Relaxed structures from a DFT study of IrF adsorbed on Ir(111) precovered with 16.5 Si per nm²

They can include metastable forms and reference structures, such as a clean host or a free molecule. Learned potentials proposed many of the starting structures, and made any amorphous part.

A slab (FIr97Si17), relaxed in rev-vdW-DF2 with the first 64 atoms held:
115
Lattice="10.9144 0 0 -5.4572 9.4522 0 0 0 30" pbc="T T F"
Ir 1.364 0.788 6
Ir 4.093 0.788 6
Ir 6.822 0.788 6
Ir 9.55 0.788 6
Ir 0 3.151 6
Ir 2.729 3.151 6
Ir 5.457 3.151 6
Ir 8.186 3.151 6
Ir -1.364 5.514 6
Ir 1.364 5.514 6
Ir 4.093 5.514 6
Ir 6.822 5.514 6
Ir -2.729 7.877 6
Ir 0 7.877 6
Ir 2.729 7.877 6
Ir 5.457 7.877 6
Ir 0 0 8.228
Ir 2.729 0 8.228
Ir 5.457 0 8.228
Ir 8.186 0 8.228
Ir -1.364 2.363 8.228
Ir 1.364 2.363 8.228
Ir 4.093 2.363 8.228
Ir 6.822 2.363 8.228
Ir -2.729 4.726 8.228
Ir 0 4.726 8.228
Ir 2.729 4.726 8.228
Ir 5.457 4.726 8.228
Ir -4.093 7.089 8.228
Ir -1.364 7.089 8.228
Ir 1.364 7.089 8.228
Ir 4.093 7.089 8.228
Ir 0 1.575 10.456
Ir 2.729 1.575 10.456
Ir 5.457 1.575 10.456
Ir 8.186 1.575 10.456
Ir -1.364 3.938 10.456
Ir 1.364 3.938 10.456
Ir 4.093 3.938 10.456
Ir 6.822 3.938 10.456
Ir -2.729 6.301 10.456
Ir 0 6.301 10.456
Ir 2.729 6.301 10.456
Ir 5.457 6.301 10.456
Ir -4.093 8.665 10.456
Ir -1.364 8.665 10.456
Ir 1.364 8.665 10.456
Ir 4.093 8.665 10.456
Ir 1.364 0.788 12.684
Ir 4.093 0.788 12.684
Ir 6.822 0.788 12.684
Ir 9.55 0.788 12.684
Ir 0 3.151 12.684
Ir 2.729 3.151 12.684
Ir 5.457 3.151 12.684
Ir 8.186 3.151 12.684
Ir -1.364 5.514 12.684
Ir 1.364 5.514 12.684
Ir 4.093 5.514 12.684
Ir 6.822 5.514 12.684
Ir -2.729 7.877 12.684
Ir 0 7.877 12.684
Ir 2.729 7.877 12.684
Ir 5.457 7.877 12.684
Ir 0.01 0.007 14.915
Ir 8.193 0.013 14.872
Ir 1.345 2.346 14.9
Ir 4.085 2.348 14.91
Ir -1.357 2.364 14.913
Ir 6.799 2.352 14.901
Ir -2.722 4.726 14.911
Ir -0.013 4.718 14.871
Ir 2.725 4.733 14.887
Ir 5.47 4.727 14.87
Ir -4.079 7.09 14.927
Ir -1.377 7.084 14.894
Ir 1.373 7.077 14.887
Ir 4.094 7.088 14.9
Ir -2.742 9.445 14.925
Ir -0.01 9.449 14.912
Ir 8.202 1.565 17.131
Ir 1.367 3.957 17.08
Ir 4.102 3.982 17.089
Ir 6.815 3.952 17.122
Ir 0.032 6.291 17.093
Ir 5.451 6.295 17.144
Ir 1.42 8.641 17.102
Ir 4.097 8.658 17.117
Ir 2.726 1.586 17.213
Ir -1.356 3.919 17.172
Ir -1.351 8.649 17.208
Ir 5.44 1.567 17.259
Ir -2.696 6.268 17.323
Ir -0.018 1.575 17.399
Ir 2.708 6.294 17.375
Ir -4.084 8.655 17.374
Si 6.902 2.416 19.022
Si 1.46 2.684 19.149
Si 3.828 2.858 19.118
Si 0.616 5.058 19.128
Si 5.252 7.761 19.101
Si 0.258 9.006 19.084
Si 3.151 0.277 19.242
Si 7.536 4.865 19.223
Si 4.517 5.269 19.16
Si -0.934 6.975 19.209
Si 2.766 8.534 19.185
Si 9.21 1.372 19.349
Si -3.212 7.437 19.407
Si 0.617 0.521 19.594
Si -1.337 3.759 19.664
Si 2.518 6.265 19.902
Ir 5.177 1.427 20.253
Si 6.149 6.125 20.865
F 5.085 1.35 22.188

A slab (FIr97Si17), relaxed in rev-vdW-DF2 with the first 64 atoms held:
115
Lattice="10.9144 0 0 -5.4572 9.4522 0 0 0 30" pbc="T T F"
Ir 1.364 0.788 6
Ir 4.093 0.788 6
Ir 6.822 0.788 6
Ir 9.55 0.788 6
Ir 0 3.151 6
Ir 2.729 3.151 6
Ir 5.457 3.151 6
Ir 8.186 3.151 6
Ir -1.364 5.514 6
Ir 1.364 5.514 6
Ir 4.093 5.514 6
Ir 6.822 5.514 6
Ir -2.729 7.877 6
Ir 0 7.877 6
Ir 2.729 7.877 6
Ir 5.457 7.877 6
Ir 0 0 8.228
Ir 2.729 0 8.228
Ir 5.457 0 8.228
Ir 8.186 0 8.228
Ir -1.364 2.363 8.228
Ir 1.364 2.363 8.228
Ir 4.093 2.363 8.228
Ir 6.822 2.363 8.228
Ir -2.729 4.726 8.228
Ir 0 4.726 8.228
Ir 2.729 4.726 8.228
Ir 5.457 4.726 8.228
Ir -4.093 7.089 8.228
Ir -1.364 7.089 8.228
Ir 1.364 7.089 8.228
Ir 4.093 7.089 8.228
Ir 0 1.575 10.456
Ir 2.729 1.575 10.456
Ir 5.457 1.575 10.456
Ir 8.186 1.575 10.456
Ir -1.364 3.938 10.456
Ir 1.364 3.938 10.456
Ir 4.093 3.938 10.456
Ir 6.822 3.938 10.456
Ir -2.729 6.301 10.456
Ir 0 6.301 10.456
Ir 2.729 6.301 10.456
Ir 5.457 6.301 10.456
Ir -4.093 8.665 10.456
Ir -1.364 8.665 10.456
Ir 1.364 8.665 10.456
Ir 4.093 8.665 10.456
Ir 1.364 0.788 12.684
Ir 4.093 0.788 12.684
Ir 6.822 0.788 12.684
Ir 9.55 0.788 12.684
Ir 0 3.151 12.684
Ir 2.729 3.151 12.684
Ir 5.457 3.151 12.684
Ir 8.186 3.151 12.684
Ir -1.364 5.514 12.684
Ir 1.364 5.514 12.684
Ir 4.093 5.514 12.684
Ir 6.822 5.514 12.684
Ir -2.729 7.877 12.684
Ir 0 7.877 12.684
Ir 2.729 7.877 12.684
Ir 5.457 7.877 12.684
Ir 0 0.017 14.904
Ir 2.721 0.007 14.868
Ir 5.465 0 14.889
Ir -1.352 2.371 14.914
Ir 1.343 2.362 14.889
Ir 4.096 2.369 14.913
Ir 6.821 2.366 14.886
Ir -2.714 4.714 14.905
Ir -0.01 4.709 14.893
Ir 5.454 4.723 14.917
Ir -4.081 7.093 14.9
Ir -1.358 7.078 14.868
Ir 1.373 7.089 14.918
Ir 4.088 7.087 14.913
Ir 2.73 9.45 14.886
Ir 2.736 4.727 14.958
Ir 2.734 1.55 17.094
Ir 8.16 1.552 17.081
Ir -0.009 6.308 17.096
Ir -1.371 8.653 17.102
Ir 5.435 1.56 17.238
Ir 1.363 3.927 17.166
Ir 6.816 3.937 17.166
Ir -2.744 6.301 17.159
Ir 5.456 6.29 17.161
Ir -4.094 8.636 17.17
Ir 4.099 8.645 17.151
Ir 0.01 1.526 17.27
Ir -1.394 3.957 17.283
Ir 1.347 8.642 17.278
Ir 4.065 3.885 17.372
Ir 2.68 6.288 17.375
Si 1.776 2.513 19.05
Si 4.214 5.57 18.982
Si 3.913 0.759 19.072
Si 9.299 2.2 19.051
Si 0.351 4.996 19.05
Si 7.269 5.32 19.138
Si -0.116 7.717 19.084
Si -2.702 7.879 19.093
Si 5.509 8.316 19.137
Si 7.071 0.899 19.198
Si 5.898 2.95 19.166
Si 2.815 8.313 19.174
Si 0.176 1.075 19.927
Si -1.683 4.31 19.949
Si 3.767 3.35 20.058
Si 2.079 6.281 20.091
Si 5.866 6.513 20.727
Ir 3.854 5.337 21.268
F 3.497 5.085 23.162

A slab (FIr97Si17), relaxed in rev-vdW-DF2 with the first 64 atoms held:
115
Lattice="10.9144 0 0 -5.4572 9.4522 0 0 0 30" pbc="T T F"
Ir 1.364 0.788 6
Ir 4.093 0.788 6
Ir 6.822 0.788 6
Ir 9.55 0.788 6
Ir 0 3.151 6
Ir 2.729 3.151 6
Ir 5.457 3.151 6
Ir 8.186 3.151 6
Ir -1.364 5.514 6
Ir 1.364 5.514 6
Ir 4.093 5.514 6
Ir 6.822 5.514 6
Ir -2.729 7.877 6
Ir 0 7.877 6
Ir 2.729 7.877 6
Ir 5.457 7.877 6
Ir 0 0 8.228
Ir 2.729 0 8.228
Ir 5.457 0 8.228
Ir 8.186 0 8.228
Ir -1.364 2.363 8.228
Ir 1.364 2.363 8.228
Ir 4.093 2.363 8.228
Ir 6.822 2.363 8.228
Ir -2.729 4.726 8.228
Ir 0 4.726 8.228
Ir 2.729 4.726 8.228
Ir 5.457 4.726 8.228
Ir -4.093 7.089 8.228
Ir -1.364 7.089 8.228
Ir 1.364 7.089 8.228
Ir 4.093 7.089 8.228
Ir 0 1.575 10.456
Ir 2.729 1.575 10.456
Ir 5.457 1.575 10.456
Ir 8.186 1.575 10.456
Ir -1.364 3.938 10.456
Ir 1.364 3.938 10.456
Ir 4.093 3.938 10.456
Ir 6.822 3.938 10.456
Ir -2.729 6.301 10.456
Ir 0 6.301 10.456
Ir 2.729 6.301 10.456
Ir 5.457 6.301 10.456
Ir -4.093 8.665 10.456
Ir -1.364 8.665 10.456
Ir 1.364 8.665 10.456
Ir 4.093 8.665 10.456
Ir 1.364 0.788 12.684
Ir 4.093 0.788 12.684
Ir 6.822 0.788 12.684
Ir 9.55 0.788 12.684
Ir 0 3.151 12.684
Ir 2.729 3.151 12.684
Ir 5.457 3.151 12.684
Ir 8.186 3.151 12.684
Ir -1.364 5.514 12.684
Ir 1.364 5.514 12.684
Ir 4.093 5.514 12.684
Ir 6.822 5.514 12.684
Ir -2.729 7.877 12.684
Ir 0 7.877 12.684
Ir 2.729 7.877 12.684
Ir 5.457 7.877 12.684
Ir 0.002 -0.001 14.887
Ir 5.472 0.001 14.931
Ir -1.368 2.374 14.902
Ir 1.356 2.364 14.875
Ir 6.806 2.354 14.896
Ir -2.721 4.72 14.91
Ir -0.021 4.716 14.886
Ir 2.729 4.726 14.906
Ir 5.439 4.723 14.901
Ir -4.085 7.088 14.912
Ir -1.368 7.081 14.865
Ir 1.38 7.091 14.915
Ir 4.085 7.071 14.888
Ir 2.713 9.449 14.892
Ir -2.735 9.451 14.889
Ir 4.094 2.365 14.953
Ir 0.03 1.562 17.127
Ir 1.382 3.938 17.098
Ir 6.802 3.981 17.11
Ir 0.034 6.3 17.071
Ir 4.107 8.627 17.077
Ir -1.329 8.673 17.092
Ir 2.736 1.598 17.197
Ir 8.2 1.57 17.168
Ir -2.713 6.308 17.209
Ir 5.445 6.298 17.18
Ir 5.447 1.561 17.262
Ir 4.11 3.93 17.323
Ir -1.343 3.962 17.329
Ir 2.717 6.308 17.344
Ir -4.084 8.647 17.269
Ir 1.388 8.658 17.296
Si 6.934 2.525 18.972
Si 3.738 0.498 19.08
Si 9.646 2.087 19.077
Si 0.497 5.009 19.088
Si 7.47 5.072 19.141
Si -0.755 7.318 19.053
Si 5.325 8.143 19.144
Si 3.115 9.408 19.089
Si 2.028 2.965 19.199
Si 4.325 5.631 19.212
Si 1.088 0.809 19.269
Si -3.067 7.663 19.274
Si 4.242 3.354 19.735
Si 2.202 6.537 19.756
Si 1.028 8.722 19.823
Si -1.465 4.154 20.09
Ir 5.455 1.436 20.298
Si 6.168 6.468 20.753
F 5.585 1.388 22.253

A slab (FIr97Si17), relaxed in rev-vdW-DF2 with the first 64 atoms held:
115
Lattice="10.9144 0 0 -5.4572 9.4522 0 0 0 30" pbc="T T F"
Ir 1.364 0.788 6
Ir 4.093 0.788 6
Ir 6.822 0.788 6
Ir 9.55 0.788 6
Ir 0 3.151 6
Ir 2.729 3.151 6
Ir 5.457 3.151 6
Ir 8.186 3.151 6
Ir -1.364 5.514 6
Ir 1.364 5.514 6
Ir 4.093 5.514 6
Ir 6.822 5.514 6
Ir -2.729 7.877 6
Ir 0 7.877 6
Ir 2.729 7.877 6
Ir 5.457 7.877 6
Ir 0 0 8.228
Ir 2.729 0 8.228
Ir 5.457 0 8.228
Ir 8.186 0 8.228
Ir -1.364 2.363 8.228
Ir 1.364 2.363 8.228
Ir 4.093 2.363 8.228
Ir 6.822 2.363 8.228
Ir -2.729 4.726 8.228
Ir 0 4.726 8.228
Ir 2.729 4.726 8.228
Ir 5.457 4.726 8.228
Ir -4.093 7.089 8.228
Ir -1.364 7.089 8.228
Ir 1.364 7.089 8.228
Ir 4.093 7.089 8.228
Ir 0 1.575 10.456
Ir 2.729 1.575 10.456
Ir 5.457 1.575 10.456
Ir 8.186 1.575 10.456
Ir -1.364 3.938 10.456
Ir 1.364 3.938 10.456
Ir 4.093 3.938 10.456
Ir 6.822 3.938 10.456
Ir -2.729 6.301 10.456
Ir 0 6.301 10.456
Ir 2.729 6.301 10.456
Ir 5.457 6.301 10.456
Ir -4.093 8.665 10.456
Ir -1.364 8.665 10.456
Ir 1.364 8.665 10.456
Ir 4.093 8.665 10.456
Ir 1.364 0.788 12.684
Ir 4.093 0.788 12.684
Ir 6.822 0.788 12.684
Ir 9.55 0.788 12.684
Ir 0 3.151 12.684
Ir 2.729 3.151 12.684
Ir 5.457 3.151 12.684
Ir 8.186 3.151 12.684
Ir -1.364 5.514 12.684
Ir 1.364 5.514 12.684
Ir 4.093 5.514 12.684
Ir 6.822 5.514 12.684
Ir -2.729 7.877 12.684
Ir 0 7.877 12.684
Ir 2.729 7.877 12.684
Ir 5.457 7.877 12.684
Ir -0.003 0.013 14.88
Ir -1.349 2.375 14.902
Ir 1.344 2.364 14.887
Ir 4.094 2.353 14.878
Ir 6.834 2.368 14.876
Ir -2.719 4.708 14.895
Ir -0.008 4.709 14.892
Ir 2.729 4.73 14.929
Ir 5.454 4.734 14.931
Ir -1.357 7.095 14.884
Ir 1.374 7.089 14.909
Ir 6.814 7.08 14.897
Ir 0.003 9.445 14.903
Ir -2.723 9.45 14.887
Ir 2.739 9.45 14.878
Ir 4.089 7.08 14.951
Ir 2.723 1.571 17.105
Ir 8.183 1.565 17.067
Ir 4.095 3.941 17.122
Ir -2.722 6.299 17.088
Ir -0.011 6.309 17.078
Ir -4.087 8.654 17.105
Ir 0.035 1.542 17.2
Ir 5.468 1.589 17.156
Ir 1.386 3.925 17.206
Ir 6.81 3.936 17.226
Ir 4.111 8.651 17.151
Ir -1.37 3.967 17.276
Ir -1.355 8.671 17.255
Ir 1.387 8.682 17.258
Ir 2.705 6.295 17.426
Ir 5.457 6.287 17.377
Si 4.031 1.111 19.027
Si 9.38 2.211 19.028
Si 0.203 7.628 19.047
Si -2.928 7.741 18.994
Si 2.056 2.681 19.145
Si 0.395 5.035 19.058
Si 7.453 5.247 19.108
Si 5.511 8.406 19.11
Si 7.217 0.92 19.23
Si 5.87 2.886 19.199
Si 4.006 5.2 19.157
Si 2.847 8.244 19.183
Si 0.359 1.171 19.772
Si -1.575 4.27 20.061
Si 2.105 6.273 20.264
Si 5.755 6.388 20.285
Ir -1.353 8.689 20.323
Si 3.943 3.188 20.675
F -1.322 8.7 22.244

A slab (FIr97Si17), relaxed in rev-vdW-DF2 with the first 64 atoms held:
115
Lattice="10.9144 0 0 -5.4572 9.4522 0 0 0 30" pbc="T T F"
Ir 1.364 0.788 6
Ir 4.093 0.788 6
Ir 6.822 0.788 6
Ir 9.55 0.788 6
Ir 0 3.151 6
Ir 2.729 3.151 6
Ir 5.457 3.151 6
Ir 8.186 3.151 6
Ir -1.364 5.514 6
Ir 1.364 5.514 6
Ir 4.093 5.514 6
Ir 6.822 5.514 6
Ir -2.729 7.877 6
Ir 0 7.877 6
Ir 2.729 7.877 6
Ir 5.457 7.877 6
Ir 0 0 8.228
Ir 2.729 0 8.228
Ir 5.457 0 8.228
Ir 8.186 0 8.228
Ir -1.364 2.363 8.228
Ir 1.364 2.363 8.228
Ir 4.093 2.363 8.228
Ir 6.822 2.363 8.228
Ir -2.729 4.726 8.228
Ir 0 4.726 8.228
Ir 2.729 4.726 8.228
Ir 5.457 4.726 8.228
Ir -4.093 7.089 8.228
Ir -1.364 7.089 8.228
Ir 1.364 7.089 8.228
Ir 4.093 7.089 8.228
Ir 0 1.575 10.456
Ir 2.729 1.575 10.456
Ir 5.457 1.575 10.456
Ir 8.186 1.575 10.456
Ir -1.364 3.938 10.456
Ir 1.364 3.938 10.456
Ir 4.093 3.938 10.456
Ir 6.822 3.938 10.456
Ir -2.729 6.301 10.456
Ir 0 6.301 10.456
Ir 2.729 6.301 10.456
Ir 5.457 6.301 10.456
Ir -4.093 8.665 10.456
Ir -1.364 8.665 10.456
Ir 1.364 8.665 10.456
Ir 4.093 8.665 10.456
Ir 1.364 0.788 12.684
Ir 4.093 0.788 12.684
Ir 6.822 0.788 12.684
Ir 9.55 0.788 12.684
Ir 0 3.151 12.684
Ir 2.729 3.151 12.684
Ir 5.457 3.151 12.684
Ir 8.186 3.151 12.684
Ir -1.364 5.514 12.684
Ir 1.364 5.514 12.684
Ir 4.093 5.514 12.684
Ir 6.822 5.514 12.684
Ir -2.729 7.877 12.684
Ir 0 7.877 12.684
Ir 2.729 7.877 12.684
Ir 5.457 7.877 12.684
Ir 0.011 0.008 14.92
Ir 8.19 0.008 14.899
Ir -1.358 2.377 14.915
Ir 1.351 2.351 14.888
Ir 4.093 2.352 14.887
Ir 6.813 2.365 14.912
Ir -0.019 4.713 14.892
Ir 2.716 4.732 14.903
Ir 5.455 4.715 14.89
Ir 8.178 4.713 14.928
Ir -4.077 7.09 14.903
Ir -1.368 7.084 14.882
Ir 1.373 7.087 14.909
Ir 4.088 7.093 14.896
Ir -2.739 9.435 14.895
Ir 0.004 9.447 14.899
Ir 2.761 1.576 17.103
Ir 8.23 1.577 17.129
Ir 1.384 3.939 17.113
Ir 4.081 3.957 17.135
Ir 0.029 6.295 17.133
Ir 5.459 6.322 17.087
Ir -1.303 8.663 17.133
Ir 4.116 8.655 17.149
Ir 6.79 3.955 17.23
Ir -2.7 6.311 17.163
Ir 1.424 8.65 17.188
Ir 0.019 1.575 17.283
Ir 5.469 1.567 17.288
Ir -1.333 3.927 17.279
Ir 2.728 6.307 17.265
Ir -4.029 8.662 17.425
Si 4.591 5.311 19.05
Si 6.968 2.185 19.105
Si 1.915 2.726 19.13
Si 7.999 4.909 19.093
Si 0.792 5.144 19.118
Si 5.361 7.768 19.102
Si 3.275 0.32 19.176
Si 4.346 2.685 19.192
Si -0.613 7.358 19.193
Si 2.835 8.678 19.23
Si 5.877 0.03 19.284
Si 9.4 1.46 19.294
Si -2.969 7.403 19.349
Si 0.777 0.634 19.469
Si -1.03 3.787 19.815
Si 2.667 6.364 19.838
Ir 6.128 4.046 20.252
Si 6.374 6.498 20.963
F 5.562 3.74 22.116
